Relaxed structures: Fm-3m LaMg3(100) on Pm-3m ScF3(100)

5 cells of LaMg3(100) on 8 of ScF3(100), with [031] along [011]; the film is strained by −3.5% and −3.5% in the plane and +4.0% along its normal. The learned potential PET-MAD placed the film on the substrate, for up to three pairs of terminations. DFT then relaxed up to 6 Å on each side of the interface, with the rest of the substrate held and the rest of the film rigid, and the same atoms of each slab alone.

The interface (120 F, 20 La, 60 Mg and 40 Sc atoms), relaxed in r2SCAN+rVV10:
240
Lattice="8.0631 8.0631 0 -8.0631 8.0631 0 0 0 48" pbc="T T F"
F 0.011 0.033 6.549
F -4.021 4.065 6.549
F 4.042 4.065 6.549
F 0.011 8.096 6.549
Sc 4.031 4.031 8.378
Sc -0.001 8.062 8.378
Sc 8.062 8.062 8.378
Sc 4.031 12.094 8.378
F 0.006 2.064 8.48
F -1.969 4.018 8.481
F 1.966 4.043 8.461
F -0.019 5.997 8.454
F -4.025 6.095 8.48
F 4.038 6.095 8.48
F -6 8.05 8.481
F 2.063 8.05 8.481
F -2.065 8.074 8.461
F 5.998 8.074 8.461
F -4.051 10.029 8.454
F 4.012 10.029 8.454
F 0.006 10.127 8.48
F -1.969 12.081 8.481
F 1.966 12.106 8.461
F -0.02 14.061 8.454
Sc -0.001 4.03 8.679
Sc -4.033 8.062 8.679
Sc 4.03 8.062 8.679
Sc -0.001 12.094 8.679
F 0.004 4.041 10.602
F 4.026 4.034 10.573
F -4.028 8.072 10.602
F -0.006 8.066 10.573
F 4.036 8.072 10.602
F 8.057 8.066 10.573
F 0.004 12.104 10.602
F 4.026 12.097 10.573
Sc 0 0 12.595
F 0 2.016 12.595
Sc -4.032 4.032 12.595
F -2.016 4.032 12.595
Sc 0 4.032 12.595
F 2.016 4.032 12.595
Sc 4.032 4.032 12.595
F -4.032 6.047 12.595
F 0 6.047 12.595
F 4.032 6.047 12.595
F -6.047 8.063 12.595
Sc -4.032 8.063 12.595
F -2.016 8.063 12.595
Sc 0 8.063 12.595
F 2.016 8.063 12.595
Sc 4.032 8.063 12.595
F 6.047 8.063 12.595
F -4.032 10.079 12.595
F 0 10.079 12.595
F 4.032 10.079 12.595
F -2.016 12.095 12.595
Sc 0 12.095 12.595
F 2.016 12.095 12.595
F 0 14.111 12.595
F 0 0 14.61
F -4.032 4.032 14.61
F 0 4.032 14.61
F 4.032 4.032 14.61
F -4.032 8.063 14.61
F 0 8.063 14.61
F 4.032 8.063 14.61
F 0 12.095 14.61
Sc 0 0 16.626
F 0 2.016 16.626
Sc -4.032 4.032 16.626
F -2.016 4.032 16.626
Sc 0 4.032 16.626
F 2.016 4.032 16.626
Sc 4.032 4.032 16.626
F -4.032 6.047 16.626
F 0 6.047 16.626
F 4.032 6.047 16.626
F -6.047 8.063 16.626
Sc -4.032 8.063 16.626
F -2.016 8.063 16.626
Sc 0 8.063 16.626
F 2.016 8.063 16.626
Sc 4.032 8.063 16.626
F 6.047 8.063 16.626
F -4.032 10.079 16.626
F 0 10.079 16.626
F 4.032 10.079 16.626
F -2.016 12.095 16.626
Sc 0 12.095 16.626
F 2.016 12.095 16.626
F 0 14.111 16.626
F 0 0 18.642
F -4.032 4.032 18.642
F 0 4.032 18.642
F 4.032 4.032 18.642
F -4.032 8.063 18.642
F 0 8.063 18.642
F 4.032 8.063 18.642
F 0 12.095 18.642
Sc 0 0 20.658
F 0 2.016 20.658
Sc -4.032 4.032 20.658
F -2.016 4.032 20.658
Sc 0 4.032 20.658
F 2.016 4.032 20.658
Sc 4.032 4.032 20.658
F -4.032 6.047 20.658
F 0 6.047 20.658
F 4.032 6.047 20.658
F -6.047 8.063 20.658
Sc -4.032 8.063 20.658
F -2.016 8.063 20.658
Sc 0 8.063 20.658
F 2.016 8.063 20.658
Sc 4.032 8.063 20.658
F 6.047 8.063 20.658
F -4.032 10.079 20.658
F 0 10.079 20.658
F 4.032 10.079 20.658
F -2.016 12.095 20.658
Sc 0 12.095 20.658
F 2.016 12.095 20.658
F 0 14.111 20.658
F -0.029 0.206 22.637
F -3.963 7.941 22.629
F -0.119 11.995 22.636
F 0.122 3.906 22.682
F -3.962 3.995 22.689
F 4.076 4.11 22.702
F -0.075 8.022 22.7
F 3.976 8.196 22.66
F -0.358 14.016 24.34
F -4.23 10.147 24.38
F 2.083 12.288 24.425
F -6.152 7.787 24.477
F -1.977 3.824 24.58
Sc 3.959 8.084 24.636
Sc -4.183 8.166 24.576
F 5.963 8.319 24.593
F 0.122 10.066 24.618
Sc 0.113 12.064 24.596
Sc -0.13 15.953 24.632
Sc 0.011 3.946 24.656
F 4.168 6.084 24.665
F 1.962 7.856 24.668
Sc -3.973 4.16 24.771
F -0.128 5.968 24.773
Sc -0.089 8.043 24.807
Sc -3.97 12.108 24.826
F -3.841 6.157 24.94
F -2.133 8.154 24.911
F 0.205 1.892 25.045
F 2.019 4.349 24.959
F 3.778 10.142 25.104
F -1.921 11.948 25.181
F -4.463 8.486 26.492
F 0.495 12.561 26.502
F 4.03 7.954 26.64
F -0.108 3.909 26.683
La 1.808 5.532 27.55
La 0.324 1.249 27.707
La 3.494 10.256 27.775
La -2.956 7.211 27.866
La -1.507 12.1 27.896
Mg 1.731 13.561 27.979
Mg 5.169 7.234 28.146
Mg 0.186 8.728 28.062
Mg -4.522 10.606 28.095
Mg -1.536 4.056 28.178
Mg -3.914 4.752 29.812
Mg 5.929 9.655 29.835
Mg -0.507 14.676 29.754
Mg 4.109 4.918 29.899
Mg -0.465 6.415 29.875
Mg 2.551 7.943 29.92
Mg -5.479 8.072 29.856
Mg -2.159 9.619 29.862
Mg 1.019 11.156 29.855
Mg 1.104 3.334 29.971
La 1.8 13.668 31.714
Mg 0.237 0.828 31.835
La -1.439 4.027 31.756
Mg -3.014 7.218 31.781
La 5.087 7.263 31.773
La -4.566 10.449 31.779
Mg 3.43 10.431 31.807
Mg -1.406 12.105 31.759
La 0.179 8.851 31.857
Mg 1.826 5.643 31.952
Mg 1.021 3.211 33.739
Mg -3.817 4.824 33.739
Mg 4.246 4.824 33.739
Mg -0.592 6.436 33.739
Mg -5.43 8.049 33.739
Mg 2.633 8.049 33.739
Mg -2.205 9.662 33.739
Mg 5.859 9.662 33.739
Mg 1.021 11.274 33.739
Mg -0.592 14.499 33.739
La 0.214 0.792 35.681
Mg -1.398 4.018 35.681
La 1.827 5.63 35.681
La -3.011 7.243 35.681
Mg 5.052 7.243 35.681
Mg 0.214 8.855 35.681
Mg -4.624 10.468 35.681
La 3.439 10.468 35.681
La -1.398 12.081 35.681
Mg 1.827 13.693 35.681
Mg 1.029 3.21 37.576
Mg -3.809 4.822 37.576
Mg 4.252 4.826 37.576
Mg -0.586 6.439 37.576
Mg 2.641 8.048 37.576
Mg -5.423 8.051 37.576
Mg -2.197 9.66 37.576
Mg 5.865 9.664 37.576
Mg 1.027 11.276 37.576
Mg -0.584 14.498 37.576
Mg 0.218 0.789 39.498
La -1.393 4.018 39.505
Mg 1.831 5.627 39.498
Mg -3.007 7.24 39.498
La 5.057 7.244 39.505
La 0.219 8.856 39.505
La -4.618 10.469 39.505
Mg 3.443 10.465 39.498
Mg -1.395 12.078 39.498
La 1.832 13.694 39.505
Mg 1.026 3.215 41.563
Mg -3.812 4.828 41.563
Mg 4.249 4.82 41.564
Mg -0.589 6.433 41.564
Mg -5.427 8.046 41.564
Mg 2.638 8.053 41.563
Mg -2.2 9.666 41.563
Mg 5.861 9.658 41.564
Mg 1.023 11.271 41.564
Mg -0.587 14.504 41.563

The strained slab of Fm-3m LaMg3(100) alone (20 La and 60 Mg atoms), relaxed in r2SCAN+rVV10:
80
Lattice="8.0631 8.0631 0 -8.0631 8.0631 0 0 0 26.88" pbc="T T F"
La 0.262 0.808 6.571
La 1.876 5.642 6.567
La -2.961 7.256 6.567
La 3.492 10.481 6.572
La -1.353 12.094 6.571
Mg -1.35 4.031 6.831
Mg 5.101 7.256 6.831
Mg 0.263 8.87 6.83
Mg -4.575 10.481 6.832
Mg 1.875 13.706 6.829
Mg 1.07 3.225 8.6
Mg -3.77 4.839 8.598
Mg 4.292 4.837 8.6
Mg -0.542 6.452 8.598
Mg -5.381 8.061 8.598
Mg 2.68 8.061 8.598
Mg -2.156 9.674 8.599
Mg 5.908 9.675 8.6
Mg 1.069 11.289 8.597
Mg -0.542 14.513 8.598
Mg 0.263 0.806 10.548
La -1.35 4.031 10.549
Mg 1.875 5.644 10.549
Mg -2.962 7.256 10.548
La 5.102 7.256 10.549
Mg 3.488 10.482 10.546
Mg -1.35 12.095 10.546
La 0.264 8.87 10.551
La -4.573 10.481 10.55
La 1.876 13.706 10.551
Mg 1.07 3.225 12.464
Mg -3.768 4.837 12.464
Mg 4.295 4.837 12.464
Mg -0.543 6.45 12.464
Mg -5.381 8.062 12.464
Mg 2.683 8.062 12.464
Mg -2.155 9.675 12.464
Mg 5.908 9.675 12.464
Mg 1.07 11.288 12.464
Mg -0.543 14.513 12.464
La 0.264 0.806 14.406
Mg -1.349 4.031 14.406
La 1.876 5.644 14.406
La -2.962 7.256 14.406
Mg 5.101 7.256 14.406
Mg 0.264 8.869 14.406
Mg -4.574 10.481 14.406
La 3.489 10.481 14.406
La -1.349 12.094 14.406
Mg 1.876 13.707 14.406
Mg 1.078 3.223 16.301
Mg -3.76 4.836 16.301
Mg 4.302 4.839 16.301
Mg -0.536 6.452 16.301
Mg -5.374 8.065 16.301
Mg 2.691 8.061 16.301
Mg -2.147 9.674 16.301
Mg 5.914 9.677 16.301
Mg 1.076 11.29 16.301
Mg -0.535 14.512 16.301
Mg 0.267 0.802 18.223
La -1.344 4.032 18.23
Mg 1.88 5.64 18.223
Mg -2.958 7.253 18.223
La 5.107 7.257 18.23
La 0.269 8.87 18.23
La -4.569 10.482 18.23
Mg 3.493 10.478 18.223
Mg -1.345 12.091 18.223
La 1.881 13.708 18.23
Mg 1.075 3.229 20.288
Mg -3.763 4.841 20.288
Mg 4.298 4.834 20.289
Mg -0.54 6.446 20.289
Mg -5.378 8.059 20.289
Mg 2.687 8.066 20.288
Mg -2.15 9.679 20.288
Mg 5.911 9.672 20.289
Mg 1.073 11.284 20.289
Mg -0.538 14.517 20.288

The interface (120 F, 20 La, 60 Mg and 40 Sc atoms), relaxed in r2SCAN+rVV10:
240
Lattice="8.0631 8.0631 0 -8.0631 8.0631 0 0 0 50.4" pbc="T T F"
F 0.011 0.033 7.668
F -4.021 4.065 7.668
F 4.042 4.065 7.668
F 0.011 8.096 7.668
Sc 4.031 4.031 9.498
Sc -0.001 8.062 9.498
Sc 8.062 8.062 9.498
Sc 4.031 12.094 9.498
F 0.006 2.064 9.6
F -1.969 4.018 9.601
F 1.966 4.043 9.581
F -0.019 5.997 9.574
F -4.025 6.095 9.6
F 4.038 6.095 9.6
F -6 8.05 9.601
F 2.063 8.05 9.601
F -2.065 8.074 9.581
F 5.998 8.074 9.581
F -4.051 10.029 9.574
F 4.012 10.029 9.574
F 0.006 10.127 9.6
F -1.969 12.081 9.601
F 1.966 12.106 9.581
F -0.02 14.061 9.574
Sc -0.001 4.03 9.798
Sc -4.033 8.062 9.798
Sc 4.03 8.062 9.798
Sc -0.001 12.094 9.798
F 0.004 4.041 11.722
F 4.026 4.034 11.693
F -4.028 8.072 11.722
F -0.006 8.066 11.693
F 4.036 8.072 11.722
F 8.057 8.066 11.693
F 0.004 12.104 11.722
F 4.026 12.097 11.693
Sc 0 0 13.714
F 0 2.016 13.714
Sc -4.032 4.032 13.714
F -2.016 4.032 13.714
Sc 0 4.032 13.714
F 2.016 4.032 13.714
Sc 4.032 4.032 13.714
F -4.032 6.047 13.714
F 0 6.047 13.714
F 4.032 6.047 13.714
F -6.047 8.063 13.714
Sc -4.032 8.063 13.714
F -2.016 8.063 13.714
Sc 0 8.063 13.714
F 2.016 8.063 13.714
Sc 4.032 8.063 13.714
F 6.047 8.063 13.714
F -4.032 10.079 13.714
F 0 10.079 13.714
F 4.032 10.079 13.714
F -2.016 12.095 13.714
Sc 0 12.095 13.714
F 2.016 12.095 13.714
F 0 14.111 13.714
F 0 0 15.73
F -4.032 4.032 15.73
F 0 4.032 15.73
F 4.032 4.032 15.73
F -4.032 8.063 15.73
F 0 8.063 15.73
F 4.032 8.063 15.73
F 0 12.095 15.73
Sc 0 0 17.746
F 0 2.016 17.746
Sc -4.032 4.032 17.746
F -2.016 4.032 17.746
Sc 0 4.032 17.746
F 2.016 4.032 17.746
Sc 4.032 4.032 17.746
F -4.032 6.047 17.746
F 0 6.047 17.746
F 4.032 6.047 17.746
F -6.047 8.063 17.746
Sc -4.032 8.063 17.746
F -2.016 8.063 17.746
Sc 0 8.063 17.746
F 2.016 8.063 17.746
Sc 4.032 8.063 17.746
F 6.047 8.063 17.746
F -4.032 10.079 17.746
F 0 10.079 17.746
F 4.032 10.079 17.746
F -2.016 12.095 17.746
Sc 0 12.095 17.746
F 2.016 12.095 17.746
F 0 14.111 17.746
F 0 0 19.761
F -4.032 4.032 19.761
F 0 4.032 19.761
F 4.032 4.032 19.761
F -4.032 8.063 19.761
F 0 8.063 19.761
F 4.032 8.063 19.761
F 0 12.095 19.761
Sc 0 0 21.777
F 0 2.016 21.777
Sc -4.032 4.032 21.777
F -2.016 4.032 21.777
Sc 0 4.032 21.777
F 2.016 4.032 21.777
Sc 4.032 4.032 21.777
F -4.032 6.047 21.777
F 0 6.047 21.777
F 4.032 6.047 21.777
F -6.047 8.063 21.777
Sc -4.032 8.063 21.777
F -2.016 8.063 21.777
Sc 0 8.063 21.777
F 2.016 8.063 21.777
Sc 4.032 8.063 21.777
F 6.047 8.063 21.777
F -4.032 10.079 21.777
F 0 10.079 21.777
F 4.032 10.079 21.777
F -2.016 12.095 21.777
Sc 0 12.095 21.777
F 2.016 12.095 21.777
F 0 14.111 21.777
F -0.006 0.007 23.784
F -4.031 4.032 23.84
F 4.029 4.04 23.834
F 0.021 4.057 23.772
F 4.059 8.034 23.774
F -4.052 8.081 23.768
F -0.003 8.067 23.785
F -0.019 12.071 23.77
F 0.136 2.033 25.728
F 2.026 7.925 25.723
Sc -4.034 8.066 25.749
F -2.031 8.203 25.736
F -0.14 14.102 25.73
Sc -0.002 0.003 25.839
Sc -0.006 4.032 25.754
Sc 4.027 4.035 25.836
F -0.156 6.046 25.755
F -6.048 7.91 25.752
Sc -0.001 8.065 25.838
Sc 4.026 8.071 25.757
F 6.04 8.216 25.772
F 0.152 10.084 25.77
Sc -0.001 12.098 25.752
F -2.016 3.849 25.869
Sc -4.037 4.04 25.925
F 2.019 4.206 25.909
F 4.188 6.043 25.928
F -3.852 6.057 25.862
F -4.208 10.091 25.867
F 3.839 10.08 25.859
F -2.027 11.937 25.876
F 2.008 12.285 25.865
F -0.063 4.149 27.784
F -4.134 8.05 27.773
F 4.098 8.131 27.786
F 0.011 12.043 27.777
Mg -1.647 3.415 28.925
Mg 3.331 9.713 28.921
Mg 1.52 12.867 28.95
Mg 1.313 5.169 28.97
Mg -3.334 6.551 28.962
Mg 5.042 6.719 28.996
Mg -5.063 9.496 28.967
Mg -1.474 11.19 28.988
Mg -0.016 0.049 29.145
Mg -0.061 8.151 29.145
La -4.072 4.096 30.949
Mg 3.985 4.12 30.962
La 0.806 2.504 31.212
Mg -0.869 5.754 31.21
Mg -5.706 7.315 31.212
La 2.381 7.303 31.226
La -2.465 8.989 31.248
Mg 5.643 8.962 31.2
Mg 0.776 10.531 31.202
La -0.876 13.781 31.26
Mg -0.035 0.091 33.106
Mg -1.695 3.336 33.083
Mg 1.568 4.909 33.133
Mg -3.301 6.475 33.087
Mg 4.785 6.536 33.138
Mg -0.037 8.142 33.107
Mg -4.881 9.757 33.137
Mg 3.219 9.801 33.087
Mg -1.652 11.372 33.144
Mg 1.632 12.942 33.093
Mg 0.766 2.499 35.023
Mg -4.072 4.111 35.023
La 3.991 4.111 35.023
La -0.846 5.724 35.023
La -5.684 7.337 35.023
Mg 2.379 7.337 35.023
Mg -2.459 8.949 35.023
La 5.604 8.949 35.023
La 0.766 10.562 35.023
Mg -0.846 13.787 35.023
Mg -0.04 0.08 36.965
Mg -1.653 3.305 36.965
Mg 1.573 4.918 36.965
Mg -3.265 6.53 36.965
Mg 4.798 6.53 36.965
Mg -0.04 8.143 36.965
Mg -4.878 9.755 36.965
Mg 3.185 9.755 36.965
Mg -1.653 11.368 36.965
Mg 1.573 12.981 36.965
La 0.763 2.5 38.843
La -4.075 4.113 38.843
La 2.376 7.338 38.843
La -2.462 8.95 38.843
La -0.849 13.788 38.843
Mg 3.993 4.111 38.892
Mg -0.845 5.724 38.892
Mg -5.683 7.336 38.892
Mg 5.606 8.949 38.892
Mg 0.768 10.562 38.892
Mg -0.041 0.079 40.803
Mg -1.65 3.311 40.803
Mg 1.572 4.917 40.803
Mg -3.266 6.53 40.803
Mg 4.8 6.536 40.803
Mg -0.038 8.149 40.803
Mg -4.875 9.761 40.803
Mg 3.185 9.755 40.803
Mg -1.653 11.368 40.803
Mg 1.575 12.987 40.803
Mg 0.764 2.497 42.554
Mg -4.073 4.11 42.554
Mg 2.377 7.335 42.554
Mg -2.461 8.948 42.554
Mg -0.848 13.786 42.554
La 3.99 4.114 42.833
La -0.848 5.726 42.833
La -5.686 7.339 42.833
La 5.603 8.951 42.833
La 0.765 10.564 42.833

The strained slab of Fm-3m LaMg3(100) alone (20 La and 60 Mg atoms), relaxed in r2SCAN+rVV10:
80
Lattice="8.0631 8.0631 0 -8.0631 8.0631 0 0 0 26.88" pbc="T T F"
Mg -0.042 0.081 6.532
Mg -1.655 3.308 6.532
Mg 1.57 4.919 6.532
Mg -3.267 6.532 6.532
Mg 4.795 6.533 6.532
Mg -0.042 8.146 6.532
Mg -4.88 9.758 6.532
Mg 3.183 9.757 6.532
Mg -1.655 11.37 6.532
Mg 1.57 12.984 6.532
Mg 3.99 4.114 8.623
Mg -0.848 5.726 8.623
Mg -5.686 7.339 8.623
Mg 5.602 8.952 8.623
Mg 0.764 10.564 8.623
La 0.764 2.501 8.654
La -4.074 4.114 8.654
La 2.377 7.339 8.654
La -2.461 8.952 8.654
La -0.849 13.79 8.654
Mg -0.042 0.082 10.578
Mg -1.655 3.307 10.578
Mg 1.571 4.92 10.578
Mg -3.267 6.533 10.578
Mg 4.795 6.532 10.578
Mg -0.042 8.145 10.578
Mg -4.88 9.758 10.578
Mg 3.183 9.758 10.578
Mg -1.654 11.371 10.578
Mg 1.57 12.983 10.578
Mg 0.764 2.501 12.477
Mg -4.074 4.114 12.477
La 3.989 4.114 12.477
La -0.849 5.726 12.477
La -5.687 7.339 12.477
Mg 2.376 7.339 12.477
Mg -2.461 8.951 12.477
La 5.602 8.951 12.477
La 0.764 10.564 12.477
Mg -0.849 13.789 12.477
Mg -0.043 0.082 14.419
Mg -1.655 3.307 14.419
Mg 1.57 4.92 14.419
Mg -3.268 6.533 14.419
Mg 4.795 6.533 14.419
Mg -0.043 8.145 14.419
Mg -4.88 9.758 14.419
Mg 3.183 9.758 14.419
Mg -1.655 11.37 14.419
Mg 1.57 12.983 14.419
La 0.761 2.502 16.297
La -4.077 4.115 16.297
Mg 3.99 4.113 16.347
Mg -0.847 5.726 16.347
Mg -5.685 7.339 16.347
La 2.373 7.34 16.297
La -2.465 8.953 16.297
Mg 5.603 8.951 16.347
Mg 0.765 10.564 16.347
La -0.852 13.791 16.297
Mg -0.043 0.082 18.258
Mg -1.653 3.313 18.258
Mg 1.57 4.92 18.258
Mg -3.268 6.532 18.258
Mg 4.798 6.538 18.258
Mg -0.04 8.151 18.258
Mg -4.878 9.764 18.258
Mg 3.182 9.757 18.258
Mg -1.656 11.37 18.258
Mg 1.573 12.989 18.258
Mg 0.762 2.5 20.009
Mg -4.076 4.112 20.009
Mg 2.375 7.337 20.009
Mg -2.463 8.95 20.009
Mg -0.851 13.788 20.009
La 3.987 4.116 20.287
La -0.85 5.729 20.287
La -5.688 7.341 20.287
La 5.6 8.954 20.287
La 0.762 10.566 20.287
